Relaxed structures: La(111) on Sr-ended SrHfO3(010) (orthorhombic perovskite structure)

The metal film is strained to fit the substrate, and the learned potential PET-MAD placed it. DFT then relaxed the substrate's upper half and the film's two nearest planes, with the rest of the film rigid.

The interface (8 Hf, 24 La, 24 O and 8 Sr atoms), relaxed in r2SCAN+rVV10:
64
Lattice="0 5.781 0 -11.5074 0 0 0 0 29.5572" pbc="T T F"
O -9.958 1.549 5.503
O -4.205 1.549 5.503
O -10.18 4.439 5.5
O -4.426 4.439 5.5
Hf -11.451 2.867 5.801
Hf -5.697 2.867 5.801
Hf -8.687 5.758 5.801
Hf -2.933 5.758 5.801
O -7.115 1.367 6.042
O -1.362 1.367 6.042
O -7.269 4.258 6.043
O -1.515 4.258 6.043
O -9.036 0.087 7.725
O -3.282 0.087 7.725
Sr -8.598 2.738 7.725
Sr -2.845 2.738 7.725
O -11.102 2.977 7.725
O -5.348 2.977 7.725
Sr -5.786 5.629 7.725
Sr -0.032 5.629 7.725
O -7.016 1.276 9.527
O -1.26 1.266 9.53
O -7.37 4.163 9.533
O -1.606 4.169 9.537
Hf -8.641 0.013 9.812
Hf -2.877 0.01 9.782
Hf -11.497 2.888 9.817
Hf -5.758 2.901 9.781
O -4.146 1.62 9.978
O -4.485 4.51 9.971
O -9.892 1.625 10.071
O -10.237 4.509 10.072
Sr -5.721 0.14 11.594
Sr -2.909 3.037 11.597
Sr -0.072 0.084 11.71
Sr -8.578 3.058 11.711
O -0.412 2.819 11.832
O -8.217 5.723 11.83
O -5.965 2.848 11.852
O -2.674 5.72 11.851
La -8.224 0.154 14.229
La -2.939 0.103 14.319
La -0.435 2.815 14.251
La -5.702 2.988 14.307
La -8.932 3.164 15.732
La -11.22 5.601 15.759
La -5.462 0.071 17.06
La -3.193 3.182 17.093
La -2.061 0.322 18.133
La -8.88 0.223 18.228
La -6.548 3.041 18.175
La -11.201 3.057 18.217
La -9.093 2.459 21.015
La -5.258 2.459 21.015
La -1.422 2.459 21.015
La -11.011 5.349 21.015
La -7.176 5.349 21.015
La -3.34 5.349 21.015
La -11.011 1.495 24.035
La -7.176 1.495 24.035
La -3.34 1.495 24.035
La -9.093 4.386 24.035
La -5.258 4.386 24.035
La -1.422 4.386 24.035

The strained film alone (24 La atoms), relaxed in r2SCAN+rVV10:
24
Lattice="0 5.781 0 -11.5074 0 0 0 0 29.5572" pbc="T T F"
La -7.226 0.337 14.242
La -1.344 3.267 14.267
La -3.329 0.373 15.143
La -5.301 3.247 15.147
La -11.141 0.341 15.206
La -8.977 3.233 15.192
La -9.034 0.312 17.721
La -5.398 0.287 17.651
La -11.074 3.201 17.708
La -3.208 3.191 17.667
La -1.507 0.401 18.312
La -7.107 3.266 18.29
La -9.093 2.459 21.015
La -5.258 2.459 21.015
La -1.422 2.459 21.015
La -11.011 5.349 21.015
La -7.176 5.349 21.015
La -3.34 5.349 21.015
La -11.011 1.495 24.035
La -7.176 1.495 24.035
La -3.34 1.495 24.035
La -9.093 4.386 24.035
La -5.258 4.386 24.035
La -1.422 4.386 24.035

The substrate's slab alone (8 Hf, 24 O and 8 Sr atoms), relaxed in r2SCAN+rVV10:
40
Lattice="0 5.781 0 -11.5074 0 0 0 0 29.5572" pbc="T T F"
O -9.958 1.549 5.503
O -4.205 1.549 5.503
O -10.18 4.439 5.5
O -4.426 4.439 5.5
Hf -11.451 2.867 5.801
Hf -5.697 2.867 5.801
Hf -8.687 5.758 5.801
Hf -2.933 5.758 5.801
O -7.115 1.367 6.042
O -1.362 1.367 6.042
O -7.269 4.258 6.043
O -1.515 4.258 6.043
O -9.036 0.087 7.725
O -3.282 0.087 7.725
Sr -8.598 2.738 7.725
Sr -2.845 2.738 7.725
O -11.102 2.977 7.725
O -5.348 2.977 7.725
Sr -5.786 5.629 7.725
Sr -0.032 5.629 7.725
O -6.939 1.202 9.552
O -1.186 1.202 9.552
O -7.442 4.093 9.552
O -1.688 4.093 9.552
Hf -8.646 0.028 9.819
Hf -2.892 0.028 9.819
Hf -11.489 2.92 9.819
Hf -5.736 2.92 9.819
O -9.794 1.732 10.037
O -4.04 1.732 10.037
O -10.34 4.622 10.038
O -4.586 4.622 10.038
Sr -5.871 0.222 11.657
Sr -0.117 0.222 11.657
Sr -8.511 3.112 11.657
Sr -2.757 3.112 11.657
O -6.09 2.755 11.811
O -0.337 2.755 11.811
O -8.288 5.645 11.81
O -2.534 5.645 11.81

The strained film alone (24 La atoms), relaxed in r2SCAN+rVV10:
24
Lattice="0 5.781 0 -11.5074 0 0 0 0 29.5572" pbc="T T F"
La -8.863 2.372 13.995
La -5.027 2.372 13.995
La -1.192 2.373 13.996
La -10.781 5.263 13.995
La -6.945 5.263 13.995
La -3.11 5.263 13.996
La -10.784 1.6 16.936
La -6.948 1.6 16.936
La -3.112 1.6 16.936
La -8.866 4.49 16.935
La -5.03 4.49 16.936
La -1.194 4.49 16.935
La -8.858 0.792 20.037
La -5.022 0.792 20.037
La -1.187 0.792 20.037
La -10.776 3.682 20.037
La -6.94 3.682 20.037
La -3.105 3.682 20.037
La -8.858 2.719 23.056
La -5.022 2.719 23.056
La -1.187 2.719 23.056
La -10.776 5.609 23.056
La -6.94 5.609 23.056
La -3.104 5.609 23.056
